Relaxed structures from a DFT study of B substituting for Si at the coincidence interface of Si-terminated CoSi2(111) with Ta-terminated WC-type TaN(0001)

They can include metastable forms and reference structures, such as a clean host or a free molecule. Learned potentials proposed many of the starting structures, and made any amorphous part.

A slab (BCo35N36Si69Ta48), relaxed in r2SCAN with the first 45 atoms held:
189
Lattice="9.3964 3.255 0 -7.5171 6.51 0 0 0 37.41" pbc="T T F"
N -0.974 2.744 13.722
N -3.788 3.32 13.722
N 6.529 3.841 13.749
N 0.934 4.908 13.749
N -1.882 5.469 13.722
N -4.71 6.039 13.749
N -0.03 0.044 13.817
N 4.682 1.687 13.768
N 1.865 2.205 13.768
N 3.722 4.386 13.768
N 2.799 7.108 13.817
N -0.016 7.635 13.817
Ta -1.312 1.146 15.223
Ta 0.571 3.227 15.17
Ta -2.215 3.844 15.227
Ta -5.002 4.412 15.223
Ta 5.255 4.995 15.17
Ta -0.329 5.974 15.223
Ta -3.073 6.565 15.17
Ta 1.574 0.55 15.258
Ta 6.261 2.263 15.258
Ta 3.423 2.759 15.314
Ta 2.434 5.465 15.258
Ta 1.544 8.184 15.473
Si -0.207 0.553 17.38
Si 5.188 3.728 17.352
Si 1.702 3.803 17.352
Si 3.328 7.006 17.38
Si -0.368 7.228 17.38
Si -4.138 7.257 17.352
Si -2.215 3.844 17.686
Co -0.345 2.753 17.779
Co 7.234 2.831 17.846
Co -5.937 5.933 17.846
Co -2.204 6.009 17.779
Co 1.456 6.023 17.846
Co 5.302 6.026 17.779
Co 3.423 2.759 18.279
Si 1.526 1.652 18.813
Si -0.294 4.922 18.784
Si 7.155 4.897 18.784
Si -4.108 4.968 18.784
Si 3.413 4.956 18.813
Si -2.187 8.18 18.813
Si 1.544 8.184 18.778
Ta 1.543 0.589 6.506
Ta -1.275 1.131 6.505
Ta 6.243 2.217 6.506
Ta 3.423 2.76 6.504
Ta 0.605 3.302 6.502
Ta -2.215 3.845 6.5
Ta -5.035 4.388 6.505
Ta 5.302 4.929 6.502
Ta 2.483 5.473 6.506
Ta -0.335 6.016 6.505
Ta -3.155 6.558 6.502
Ta 1.544 8.185 6.511
N -0.022 0.045 7.984
N 4.677 1.676 7.979
N 1.858 2.216 7.979
N -0.962 2.758 7.976
N -3.782 3.303 7.976
N 6.555 3.844 7.979
N 3.735 4.387 7.979
N 0.918 4.93 7.98
N -1.9 5.473 7.976
N -4.721 6.015 7.979
N 2.795 7.101 7.984
N -0.02 7.643 7.984
Ta 1.543 0.589 9.412
Ta -1.275 1.13 9.409
Ta 6.243 2.216 9.412
Ta 3.423 2.759 9.409
Ta 0.605 3.301 9.405
Ta -2.215 3.844 9.4
Ta -5.036 4.388 9.409
Ta 5.301 4.929 9.405
Ta 2.483 5.473 9.412
Ta -0.334 6.016 9.409
Ta -3.154 6.558 9.405
Ta 1.544 8.184 9.424
N -0.024 0.041 10.88
N 4.678 1.679 10.866
N 1.86 2.213 10.866
N -0.964 2.755 10.857
N -3.784 3.306 10.857
N 6.554 3.842 10.863
N 3.732 4.386 10.866
N 0.92 4.93 10.862
N -1.896 5.473 10.857
N -4.722 6.017 10.862
N 2.793 7.104 10.88
N -0.017 7.643 10.88
Ta 1.541 0.589 12.331
Ta -1.28 1.123 12.32
Ta 6.244 2.214 12.331
Ta 3.423 2.759 12.331
Ta 0.607 3.297 12.304
Ta -2.215 3.844 12.299
Ta -5.039 4.396 12.32
Ta 5.297 4.929 12.304
Ta 2.485 5.475 12.331
Ta -0.325 6.014 12.32
Ta -3.152 6.562 12.304
Ta 1.544 8.184 12.376
Si -0.337 2.751 20.255
Si 7.191 2.763 20.267
Si -5.965 6.005 20.274
Si -2.204 6.013 20.257
Si 1.535 6.019 20.265
Si 5.299 6.029 20.258
Si 3.425 2.771 20.471
Co -4.079 4.928 21.046
Co -0.339 4.918 21.031
Co 7.18 4.937 21.028
Co 1.547 8.183 21.038
Co 1.514 1.659 21.068
Co 3.42 4.987 21.075
Co -2.181 8.164 21.064
Si -0.357 0.578 21.837
Si 1.537 3.852 21.847
Si 5.309 3.857 21.815
Si -4.094 7.092 21.848
Si -0.312 7.079 21.833
Si -2.208 3.84 21.86
Si 3.429 7.138 21.879
Si -0.332 4.922 23.347
Si 7.198 4.938 23.34
Si 1.536 1.668 23.37
Si -4.062 4.923 23.367
Si 3.417 4.978 23.379
Si -2.214 8.179 23.36
Si 1.54 8.189 23.355
Co -0.345 0.585 24.133
Co 1.538 3.846 24.139
Co 5.315 3.871 24.085
Co -4.101 7.091 24.147
Co -0.333 7.083 24.123
Co -2.174 3.821 24.191
Co 3.427 7.163 24.198
Si 3.447 2.782 24.799
Si 7.155 2.742 24.856
Si -2.215 6.01 24.875
Si 1.547 6.016 24.879
Si 5.3 6.028 24.873
Si -0.295 2.737 24.953
Si -5.98 6.06 24.972
Si -0.456 0.526 26.367
Si 1.582 3.801 26.443
Si 5.35 3.929 26.38
Si -4.116 7.129 26.45
Si -0.369 7.069 26.424
Si -2.101 3.751 26.487
Si 3.391 7.208 26.498
Co 3.538 2.808 27.055
Co 7.136 2.735 27.168
Co -2.239 5.934 27.177
Co 1.525 6.011 27.174
Co 5.31 6.099 27.18
Co -0.103 2.521 27.369
Co -6.078 6.349 27.388
B 1.902 1.879 27.653
Si 3.436 4.946 27.899
Si -2.225 8.128 27.927
Si -0.335 4.872 27.954
Si 7.132 4.9 27.985
Si -4.169 4.98 27.979
Si 1.479 8.163 27.986
Si 3.33 2.705 29.303
Si 7.058 2.681 29.481
Si -2.305 5.938 29.486
Si 1.434 5.957 29.474
Si 5.204 5.972 29.489
Co 1.359 1.57 29.551
Si -0.551 2.727 29.593
Si -6.12 5.844 29.605
Co 3.311 4.83 30.18
Co -0.445 4.854 30.248
Co -2.37 8.127 30.205
Co -4.226 4.877 30.263
Co 7.042 4.86 30.284
Co 1.41 8.082 30.288
Si 1.462 3.693 30.681
Si -4.276 7.106 30.694
Si -0.468 0.514 30.795
Si -2.36 3.797 30.946
Si 5.161 3.768 30.868
Si -0.503 7.044 30.91
Si 3.314 6.976 30.921

A slab (BCo35N36Si69Ta48), relaxed in r2SCAN with the first 45 atoms held:
189
Lattice="9.3964 3.255 0 -7.5171 6.51 0 0 0 37.41" pbc="T T F"
N -0.974 2.744 13.722
N -3.788 3.32 13.722
N 6.529 3.841 13.749
N 0.934 4.908 13.749
N -1.882 5.469 13.722
N -4.71 6.039 13.749
N -0.03 0.044 13.817
N 4.682 1.687 13.768
N 1.865 2.205 13.768
N 3.722 4.386 13.768
N 2.799 7.108 13.817
N -0.016 7.635 13.817
Ta -1.312 1.146 15.223
Ta 0.571 3.227 15.17
Ta -2.215 3.844 15.227
Ta -5.002 4.412 15.223
Ta 5.255 4.995 15.17
Ta -0.329 5.974 15.223
Ta -3.073 6.565 15.17
Ta 1.574 0.55 15.258
Ta 6.261 2.263 15.258
Ta 3.423 2.759 15.314
Ta 2.434 5.465 15.258
Ta 1.544 8.184 15.473
Si -0.207 0.553 17.38
Si 5.188 3.728 17.352
Si 1.702 3.803 17.352
Si 3.328 7.006 17.38
Si -0.368 7.228 17.38
Si -4.138 7.257 17.352
Si -2.215 3.844 17.686
Co -0.345 2.753 17.779
Co 7.234 2.831 17.846
Co -5.937 5.933 17.846
Co -2.204 6.009 17.779
Co 1.456 6.023 17.846
Co 5.302 6.026 17.779
Co 3.423 2.759 18.279
Si 1.526 1.652 18.813
Si -0.294 4.922 18.784
Si 7.155 4.897 18.784
Si -4.108 4.968 18.784
Si 3.413 4.956 18.813
Si -2.187 8.18 18.813
Si 1.544 8.184 18.778
Ta 1.543 0.589 6.506
Ta -1.275 1.131 6.505
Ta 6.243 2.217 6.506
Ta 3.423 2.76 6.504
Ta 0.604 3.302 6.502
Ta -2.215 3.845 6.5
Ta -5.035 4.388 6.505
Ta 5.302 4.929 6.502
Ta 2.483 5.473 6.506
Ta -0.335 6.016 6.505
Ta -3.155 6.558 6.502
Ta 1.544 8.185 6.511
N -0.022 0.045 7.985
N 4.677 1.676 7.98
N 1.858 2.216 7.98
N -0.962 2.758 7.977
N -3.782 3.303 7.977
N 6.555 3.844 7.98
N 3.735 4.387 7.98
N 0.918 4.93 7.98
N -1.901 5.473 7.977
N -4.721 6.015 7.98
N 2.795 7.101 7.985
N -0.02 7.643 7.985
Ta 1.543 0.589 9.412
Ta -1.275 1.13 9.409
Ta 6.243 2.216 9.412
Ta 3.423 2.759 9.409
Ta 0.605 3.301 9.405
Ta -2.215 3.844 9.401
Ta -5.036 4.388 9.409
Ta 5.301 4.929 9.405
Ta 2.483 5.473 9.412
Ta -0.334 6.016 9.409
Ta -3.154 6.558 9.405
Ta 1.544 8.184 9.424
N -0.024 0.041 10.88
N 4.677 1.679 10.866
N 1.86 2.213 10.866
N -0.964 2.755 10.858
N -3.784 3.306 10.857
N 6.554 3.842 10.863
N 3.732 4.386 10.866
N 0.92 4.93 10.862
N -1.897 5.473 10.857
N -4.722 6.017 10.863
N 2.793 7.104 10.88
N -0.017 7.643 10.88
Ta 1.541 0.589 12.331
Ta -1.28 1.123 12.32
Ta 6.244 2.214 12.331
Ta 3.423 2.759 12.331
Ta 0.607 3.297 12.304
Ta -2.215 3.844 12.299
Ta -5.039 4.396 12.32
Ta 5.297 4.929 12.304
Ta 2.485 5.475 12.331
Ta -0.325 6.014 12.321
Ta -3.152 6.562 12.304
Ta 1.544 8.184 12.376
Si -0.339 2.749 20.258
Si 7.189 2.761 20.269
Si -5.973 6.005 20.268
Si -2.204 6.017 20.261
Si 1.54 6.017 20.267
Si 5.297 6.026 20.258
Si 3.429 2.76 20.471
Co -4.089 4.935 21.033
Co -0.335 4.922 21.028
Co 7.173 4.934 21.027
Co 1.545 8.179 21.038
Co 1.511 1.653 21.066
Co 3.428 4.972 21.072
Co -2.178 8.164 21.077
Si -0.364 0.575 21.828
Si -2.217 3.845 21.817
Si 1.54 3.848 21.829
Si 5.309 3.848 21.853
Si -4.091 7.093 21.852
Si -0.312 7.081 21.854
Si 3.428 7.128 21.856
Si -0.331 4.936 23.346
Si 7.176 4.925 23.345
Si 1.554 1.669 23.37
Si -4.098 4.938 23.355
Si 3.439 4.943 23.38
Si -2.204 8.182 23.387
Si 1.548 8.174 23.361
Co -0.338 0.575 24.108
Co -2.223 3.85 24.101
Co 1.56 3.853 24.109
Co 5.308 3.843 24.152
Co -4.088 7.099 24.151
Co -0.325 7.092 24.154
Co 3.43 7.109 24.158
Si -0.334 2.76 24.787
Si 3.428 2.761 24.909
Si 7.187 2.752 24.905
Si -5.974 6.019 24.909
Si -2.211 6.009 24.9
Si 1.554 6.01 24.909
Si 5.311 6.017 24.903
Si -0.342 0.573 26.398
Si 1.567 3.844 26.397
Si -2.217 3.857 26.395
Si 5.306 3.848 26.46
Si -4.093 7.096 26.46
Si -0.323 7.093 26.464
Si 3.43 7.101 26.472
Co -0.33 2.757 27.052
Co 3.413 2.758 27.226
Co 7.194 2.767 27.223
Co -5.996 6.033 27.225
Co -2.203 5.998 27.22
Co 1.55 5.982 27.224
Co 5.336 6.026 27.221
Si 1.483 1.714 27.966
Si -0.331 4.85 27.959
Si -4.113 4.948 27.995
Si 3.459 4.937 28
Si 7.255 4.962 27.96
Si -2.211 8.181 27.979
Si 1.544 8.151 28
B -0.328 2.757 29.02
Si 3.38 2.76 29.517
Si 7.211 2.797 29.518
Si 1.534 5.897 29.526
Si -2.186 5.969 29.516
Si -6.06 6.084 29.527
Si 5.414 6.054 29.525
Co -1.803 1.929 30.202
Co 1.123 1.895 30.209
Co -0.312 4.446 30.202
Co -2.211 8.18 30.25
Co 3.549 4.932 30.29
Co -4.152 5.03 30.285
Co 1.492 8.075 30.288
Si 5.484 3.916 30.887
Si -0.354 6.904 30.885
Si 3.429 7.098 30.86
Si -4.249 7.215 30.886
Si -0.367 0.387 31.049
Si 1.739 3.912 31.05
Si -2.365 3.971 31.044

A slab (BCo35N36Si69Ta48), relaxed in r2SCAN with the first 45 atoms held:
189
Lattice="9.3964 3.255 0 -7.5171 6.51 0 0 0 37.41" pbc="T T F"
N -0.974 2.744 13.722
N -3.788 3.32 13.722
N 6.529 3.841 13.749
N 0.934 4.908 13.749
N -1.882 5.469 13.722
N -4.71 6.039 13.749
N -0.03 0.044 13.817
N 4.682 1.687 13.768
N 1.865 2.205 13.768
N 3.722 4.386 13.768
N 2.799 7.108 13.817
N -0.016 7.635 13.817
Ta -1.312 1.146 15.223
Ta 0.571 3.227 15.17
Ta -2.215 3.844 15.227
Ta -5.002 4.412 15.223
Ta 5.255 4.995 15.17
Ta -0.329 5.974 15.223
Ta -3.073 6.565 15.17
Ta 1.574 0.55 15.258
Ta 6.261 2.263 15.258
Ta 3.423 2.759 15.314
Ta 2.434 5.465 15.258
Ta 1.544 8.184 15.473
Si -0.207 0.553 17.38
Si 5.188 3.728 17.352
Si 1.702 3.803 17.352
Si 3.328 7.006 17.38
Si -0.368 7.228 17.38
Si -4.138 7.257 17.352
Si -2.215 3.844 17.686
Co -0.345 2.753 17.779
Co 7.234 2.831 17.846
Co -5.937 5.933 17.846
Co -2.204 6.009 17.779
Co 1.456 6.023 17.846
Co 5.302 6.026 17.779
Co 3.423 2.759 18.279
Si 1.526 1.652 18.813
Si -0.294 4.922 18.784
Si 7.155 4.897 18.784
Si -4.108 4.968 18.784
Si 3.413 4.956 18.813
Si -2.187 8.18 18.813
Si 1.544 8.184 18.778
Ta 1.543 0.589 6.506
Ta -1.275 1.131 6.505
Ta 6.243 2.217 6.506
Ta 3.423 2.76 6.504
Ta 0.605 3.302 6.502
Ta -2.215 3.845 6.5
Ta -5.035 4.388 6.505
Ta 5.302 4.929 6.502
Ta 2.483 5.473 6.506
Ta -0.335 6.016 6.505
Ta -3.155 6.558 6.502
Ta 1.544 8.185 6.511
N -0.022 0.045 7.985
N 4.677 1.676 7.98
N 1.858 2.216 7.98
N -0.962 2.758 7.977
N -3.782 3.303 7.977
N 6.555 3.844 7.98
N 3.735 4.387 7.98
N 0.918 4.93 7.98
N -1.9 5.473 7.977
N -4.721 6.015 7.98
N 2.795 7.101 7.985
N -0.02 7.643 7.985
Ta 1.543 0.589 9.412
Ta -1.275 1.13 9.409
Ta 6.243 2.216 9.412
Ta 3.423 2.759 9.41
Ta 0.605 3.301 9.405
Ta -2.215 3.844 9.401
Ta -5.036 4.388 9.409
Ta 5.301 4.929 9.405
Ta 2.483 5.473 9.412
Ta -0.334 6.016 9.409
Ta -3.154 6.558 9.405
Ta 1.544 8.184 9.424
N -0.024 0.041 10.88
N 4.678 1.679 10.866
N 1.86 2.213 10.866
N -0.964 2.755 10.858
N -3.784 3.306 10.857
N 6.554 3.842 10.863
N 3.732 4.386 10.866
N 0.92 4.93 10.862
N -1.896 5.473 10.857
N -4.722 6.017 10.863
N 2.793 7.104 10.88
N -0.017 7.643 10.88
Ta 1.541 0.589 12.331
Ta -1.28 1.123 12.32
Ta 6.244 2.214 12.331
Ta 3.423 2.759 12.331
Ta 0.607 3.297 12.304
Ta -2.215 3.844 12.299
Ta -5.038 4.396 12.32
Ta 5.297 4.929 12.304
Ta 2.485 5.475 12.331
Ta -0.325 6.014 12.321
Ta -3.152 6.562 12.304
Ta 1.544 8.184 12.376
Si -0.339 2.748 20.26
Si 7.19 2.766 20.267
Si -5.969 6.006 20.271
Si -2.199 6.011 20.256
Si 1.536 6.019 20.27
Si 5.298 6.019 20.262
Si 3.42 2.758 20.471
Co -4.078 4.926 21.032
Co -0.335 4.918 21.034
Co 7.177 4.933 21.034
Co 1.545 8.191 21.038
Co 1.509 1.653 21.073
Co 3.417 4.966 21.072
Co -2.179 8.163 21.062
Si 5.308 3.848 21.833
Si -4.09 7.088 21.833
Si -0.311 7.081 21.834
Si 3.429 7.129 21.829
Si -0.362 0.583 21.869
Si -2.209 3.839 21.858
Si 1.533 3.843 21.867
Si 1.536 1.67 23.38
Si -4.069 4.916 23.353
Si -0.333 4.92 23.354
Si 3.405 4.921 23.379
Si 7.185 4.93 23.354
Si -2.209 8.179 23.364
Si 1.546 8.204 23.36
Co 5.302 3.843 24.116
Co -4.092 7.092 24.117
Co -0.326 7.092 24.118
Co 3.428 7.104 24.107
Co -0.342 0.615 24.18
Co -2.186 3.824 24.173
Co 1.518 3.825 24.177
Si 3.423 2.751 24.874
Si 7.176 2.755 24.871
Si -5.971 6.01 24.872
Si -2.207 6.009 24.866
Si 1.551 6.016 24.872
Si 5.299 6.011 24.866
Si -0.335 2.755 25.026
Si 5.304 3.841 26.414
Si -4.095 7.093 26.414
Si -0.328 7.091 26.417
Si 3.428 7.097 26.409
Si -0.339 0.597 26.474
Si -2.199 3.837 26.47
Si 1.539 3.83 26.47
Co 7.176 2.734 27.168
Co 3.446 2.755 27.169
Co -5.971 5.996 27.164
Co -2.223 6.024 27.163
Co 1.562 6.019 27.165
Co 5.293 6.013 27.161
Co -0.332 2.754 27.426
Si 1.609 1.635 27.908
Si 7.127 4.886 27.905
Si -0.331 4.992 27.903
Si -4.096 4.926 27.952
Si 3.433 4.924 27.96
Si -2.212 8.177 27.962
Si 1.548 8.172 27.96
Si 3.422 2.752 29.468
Si 7.184 2.756 29.469
Si -5.985 6.014 29.466
Si -2.207 6.006 29.466
Si 1.551 5.993 29.467
Si 5.317 6.015 29.465
Co -0.329 4.8 30.15
Co 1.438 1.726 30.155
Co 7.29 4.985 30.153
Co -4.107 4.944 30.252
Co 3.456 4.926 30.262
Co -2.213 8.175 30.252
Co 1.536 8.152 30.261
B -0.334 2.754 30.504
Si -0.337 0.559 30.847
Si 1.569 3.847 30.844
Si -2.23 3.853 30.837
Si 5.371 3.867 30.838
Si -0.338 7.02 30.837
Si -4.154 7.134 30.833
Si 3.426 7.094 30.886
